Relaxed structures: P-3m1 BaMg2Sb2(0001) on Fm-3m SrF2(111)

3 cells of BaMg2Sb2(0001) on 4 of SrF2(111), with [01-10] along [10-1]; the film is strained by −1.3% and −1.3% in the plane and +0.9% along its normal. The learned potential PET-MAD placed the film on the substrate, for up to three pairs of terminations. DFT then relaxed up to 6 Å on each side of the interface, with the rest of the substrate held and the rest of the film rigid, and the same atoms of each slab alone.

The interface (9 Ba, 48 F, 18 Mg, 18 Sb and 24 Sr atoms), relaxed in r2SCAN+rVV10:
117
Lattice="8.1655 0 0 -4.0827 7.0715 0 0 0 56" pbc="T T F"
F 0.004 0.002 6.656
F 4.087 0.002 6.656
F -2.037 3.538 6.656
F 2.046 3.538 6.656
Sr 2.043 1.178 7.471
Sr 6.126 1.178 7.471
Sr 0.002 4.714 7.471
Sr 4.085 4.714 7.471
F 0.004 2.357 8.31
F 4.087 2.357 8.31
F -2.038 5.893 8.31
F 2.045 5.893 8.31
F 2.043 1.18 9.948
F 6.125 1.18 9.948
F 0.001 4.716 9.948
F 4.084 4.716 9.948
Sr -0.002 2.357 10.788
Sr 4.081 2.357 10.788
Sr -2.044 5.893 10.788
Sr 2.039 5.893 10.788
F 0 0 11.624
F 4.083 0 11.624
F -2.041 3.536 11.624
F 2.041 3.536 11.624
F 0 2.357 13.291
F 4.083 2.357 13.291
F -2.041 5.893 13.291
F 2.041 5.893 13.291
Sr 0 0 14.124
Sr 4.083 0 14.124
Sr -2.041 3.536 14.124
Sr 2.041 3.536 14.124
F 2.041 1.179 14.958
F 6.124 1.179 14.958
F 0 4.714 14.958
F 4.083 4.714 14.958
F 0 0 16.625
F 4.083 0 16.625
F -2.041 3.536 16.625
F 2.041 3.536 16.625
Sr 2.041 1.179 17.458
Sr 6.124 1.179 17.458
Sr 0 4.714 17.458
Sr 4.083 4.714 17.458
F 0 2.357 18.291
F 4.083 2.357 18.291
F -2.041 5.893 18.291
F 2.041 5.893 18.291
F 2.041 1.179 19.958
F 6.124 1.179 19.958
F 0 4.714 19.958
F 4.083 4.714 19.958
Sr 0 2.357 20.743
Sr 4.089 2.358 20.806
Sr -2.046 5.897 20.806
Sr 2.039 5.887 20.806
F -0.006 0.049 21.59
F 4.083 0 21.608
F -1.995 3.515 21.591
F 2.001 3.505 21.591
F 4.083 4.713 23.217
F 4.075 2.16 23.341
F 0 2.356 23.304
F -1.867 5.982 23.34
F 1.875 5.997 23.341
Sr 2.144 3.497 23.989
Sr -2.06 3.643 23.989
Sr 3.998 7 23.988
Sr 0 7.07 24.291
F 1.857 0.943 25.164
F 6.013 1.453 25.166
F 0.294 4.67 25.166
Mg 1.493 0.24 26.981
Mg 5.59 2.116 26.984
Mg 1.08 4.705 26.984
Sb 4.084 4.714 27.026
Sb 0.003 2.352 28.032
Sb -0.003 7.07 27.97
Ba 2.756 2.413 30.02
Ba -1.427 4.711 30.021
Ba 2.753 7.011 30.022
Sb 5.444 2.355 32.233
Sb 1.362 4.712 32.233
Sb -2.721 7.069 32.233
Mg -0.001 2.354 33.124
Mg 4.082 4.712 33.124
Mg -0.001 7.069 33.124
Mg 5.442 2.354 35.137
Mg 1.359 4.711 35.137
Mg -2.724 7.068 35.137
Sb -0.001 2.355 36.028
Sb 4.081 4.712 36.028
Sb -0.001 7.07 36.028
Ba 2.722 2.355 38.241
Ba -1.361 4.712 38.241
Ba 2.722 7.069 38.241
Sb 5.444 2.355 40.453
Sb 1.362 4.712 40.453
Sb -2.721 7.069 40.453
Mg -0.001 2.354 41.344
Mg 4.082 4.712 41.344
Mg -0.001 7.069 41.344
Mg 5.442 2.354 43.357
Mg 1.359 4.711 43.357
Mg -2.724 7.068 43.357
Sb -0.001 2.355 44.249
Sb 4.081 4.712 44.249
Sb -0.001 7.07 44.249
Ba 6.804 0 46.455
Ba 2.721 2.358 46.455
Ba -1.361 4.715 46.455
Sb 5.439 2.354 48.776
Sb 1.356 4.711 48.776
Sb -2.726 7.068 48.776
Mg -0.007 2.355 49.345
Mg 4.076 4.712 49.345
Mg -0.007 7.069 49.345

The strained slab of P-3m1 BaMg2Sb2(0001) alone (9 Ba, 18 Mg and 18 Sb atoms), relaxed in r2SCAN+rVV10:
45
Lattice="8.1655 0 0 -4.0827 7.0715 0 0 0 35.84" pbc="T T F"
Mg 5.44 2.35 6.815
Mg 1.357 4.707 6.813
Mg -2.726 7.064 6.812
Sb -0.003 2.35 7.388
Sb 4.081 4.706 7.393
Sb -0.003 7.062 7.388
Ba 2.719 2.35 9.709
Ba -1.363 4.707 9.708
Ba 2.719 7.065 9.707
Sb 5.441 2.352 11.915
Sb 1.358 4.71 11.915
Sb -2.725 7.067 11.915
Mg -0.004 2.352 12.807
Mg 4.079 4.709 12.807
Mg -0.004 7.066 12.807
Mg 5.438 2.351 14.819
Mg 1.355 4.708 14.819
Mg -2.727 7.065 14.819
Sb -0.005 2.353 15.711
Sb 4.078 4.71 15.711
Sb -0.005 7.067 15.711
Ba 2.718 2.352 17.924
Ba -1.365 4.71 17.924
Ba 2.718 7.067 17.924
Sb 5.441 2.352 20.136
Sb 1.358 4.71 20.136
Sb -2.725 7.067 20.136
Mg -0.004 2.352 21.027
Mg 4.079 4.709 21.027
Mg -0.004 7.066 21.027
Mg 5.438 2.351 23.04
Mg 1.355 4.708 23.04
Mg -2.727 7.065 23.04
Sb -0.005 2.353 23.932
Sb 4.078 4.71 23.932
Sb -0.005 7.067 23.932
Ba 2.718 2.355 26.138
Ba -1.365 4.712 26.138
Ba 2.718 7.069 26.138
Sb 5.436 2.351 28.459
Sb 1.353 4.708 28.459
Sb -2.73 7.066 28.459
Mg -0.01 2.352 29.028
Mg 4.073 4.709 29.028
Mg -0.01 7.066 29.028
